Relaxed surfaces of Sc3AlN (Pm-3m)

Miller indices refer to the conventional cell with roughly a = 4.4 Å. A slab's termination, or an adsorbate's site, needn't be the most stable one. Unless it was free, the lattice is the bulk crystal's, which may come from another functional.

A (100) slab (2 Al, 2 N and 6 Sc atoms), relaxed in r2SCAN with the first 5 atoms held:
10
Lattice="4.4039 0 0 0 4.4039 0 0 0 21.5058" pbc="T T F"
Sc 2.202 2.202 6.216
Al 0 0 6.403
Sc 2.202 0 8.402
Sc 0 2.202 8.402
N 2.202 2.202 8.402
Sc 2.202 2.202 10.62
Al 0 0 10.671
N 2.202 2.202 12.804
Sc 2.202 0 12.865
Sc 0 2.202 12.865

A (100) slab with O added as an adsorbate (4 Al, 4 N, 1 O and 12 Sc atoms), relaxed in r2SCAN with the first 10 atoms held:
21
Lattice="4.4039 4.4039 0 -4.4039 4.4039 0 0 0 21.5058" pbc="T T F"
Sc -2.202 2.202 6.216
Sc 2.202 2.202 6.216
Al 0 0 6.403
Al 0 4.404 6.403
N -2.202 2.202 8.402
Sc 0 2.202 8.402
N 2.202 2.202 8.402
Sc -2.202 4.404 8.402
Sc 2.202 4.404 8.402
Sc 0 6.606 8.402
Al -4.402 4.404 10.541
Sc -2.2 2.201 10.644
Sc -2.2 6.607 10.644
Al 0.002 4.404 10.696
N -2.197 2.202 12.81
N -2.197 6.606 12.81
Sc 0.005 2.12 12.956
Sc -2.278 4.404 12.954
Sc 2.289 4.404 12.959
Sc 0.005 6.687 12.956
O -4.398 4.404 13.559

A (100) slab with AlSc beyond the crystal's formula (4 Al, 3 N and 10 Sc atoms), relaxed in r2SCAN:
17
Lattice="4.4039 0 0 0 4.4039 0 0 0 28.1116" pbc="T T F"
Sc 2.202 2.202 7.46
Al 0 0 7.642
Sc 2.202 0 9.628
Sc 0 2.202 9.628
N 2.202 2.202 9.641
Sc 2.202 2.202 11.848
Al 0 0 11.867
Sc 2.202 0 14.056
Sc 0 2.202 14.056
N 2.202 2.202 14.056
Al 0 0 16.244
Sc 2.202 2.202 16.263
Sc 2.202 0 18.484
Sc 0 2.202 18.484
N 2.202 2.202 18.471
Al 0 0 20.469
Sc 2.202 2.202 20.652

A (100) slab with Al4Sc8 beyond the crystal's formula (8 Al, 4 N and 20 Sc atoms), relaxed in r2SCAN:
32
Lattice="4.4039 0 0 0 8.8077 0 0 0 28.1116" pbc="T T F"
Sc 2.202 6.606 7.243
Sc 2.202 2.202 7.436
Al 0 4.427 7.6
Al 0 8.784 7.6
Sc 2.202 0.002 9.573
Sc 0 2.202 9.605
N 2.202 2.202 9.614
Sc 2.202 4.402 9.573
Sc 0 6.606 9.558
Sc 2.202 2.202 11.822
Al 0 4.424 11.84
Al 0 8.788 11.84
Sc 2.202 6.606 11.911
Sc 0 2.202 14.023
N 2.202 2.202 14.03
Sc 2.202 0 14.056
Sc 2.202 4.404 14.056
Sc 0 6.606 14.088
N 2.202 6.606 14.082
Sc 2.202 2.202 16.201
Al 0 0.02 16.272
Al 0 4.384 16.272
Sc 2.202 6.606 16.289
Sc 2.202 4.406 18.539
Sc 0 6.606 18.507
N 2.202 6.606 18.498
Sc 2.202 8.806 18.539
Sc 0 2.202 18.554
Al 0 0.023 20.511
Al 0 4.38 20.511
Sc 2.202 6.606 20.675
Sc 2.202 2.202 20.868

A (100) slab with NSc2 beyond the crystal's formula (2 Al, 3 N and 8 Sc atoms), relaxed in r2SCAN:
13
Lattice="4.4039 0 0 0 4.4039 0 0 0 23.7077" pbc="T T F"
Sc 2.202 0 7.414
Sc 0 2.202 7.414
N 2.202 2.202 7.468
Al 0 0 9.624
Sc 2.202 2.202 9.646
Sc 2.202 0 11.854
Sc 0 2.202 11.854
N 2.202 2.202 11.854
Al 0 0 14.084
Sc 2.202 2.202 14.062
N 2.202 2.202 16.239
Sc 2.202 0 16.294
Sc 0 2.202 16.294

A (100) slab with Al3Sc7 beyond the crystal's formula (4 Al, 1 N and 10 Sc atoms), relaxed in r2SCAN:
15
Lattice="4.4039 0 0 0 4.4039 0 0 0 28.1116" pbc="T T F"
Sc 2.202 2.202 7.24
Al 0 0 7.565
Sc 2.202 0 9.532
Sc 0 2.202 9.532
Al 0 0 11.818
Sc 2.202 2.202 11.88
Sc 2.202 0 14.056
Sc 0 2.202 14.056
N 2.202 2.202 14.056
Sc 2.202 2.202 16.232
Al 0 0 16.294
Sc 2.202 0 18.579
Sc 0 2.202 18.579
Al 0 0 20.547
Sc 2.202 2.202 20.872

A (100) slab with Sc4 beyond the crystal's formula (4 Al, 4 N and 16 Sc atoms), relaxed in r2SCAN:
24
Lattice="6.228 0 0 0 6.228 0 0 0 23.7077" pbc="T T F"
Sc 1.6 1.514 7.417
Sc 4.628 1.514 7.417
Sc 1.6 4.714 7.417
Sc 4.628 4.714 7.417
N 3.114 0 7.474
Al 0 0 9.586
Al 3.114 3.114 9.586
Sc 3.114 0 9.675
Sc 0 3.114 9.659
N 3.114 0 11.854
Sc 1.552 1.562 11.854
Sc 4.676 1.562 11.854
N 0 3.114 11.854
Sc 1.552 4.666 11.854
Sc 4.676 4.666 11.854
Sc 3.114 0 14.033
Sc 0 3.114 14.048
Al 0 0 14.122
Al 3.114 3.114 14.122
N 3.114 0 16.233
Sc 1.6 1.514 16.29
Sc 4.628 1.514 16.29
Sc 1.6 4.714 16.29
Sc 4.628 4.714 16.29
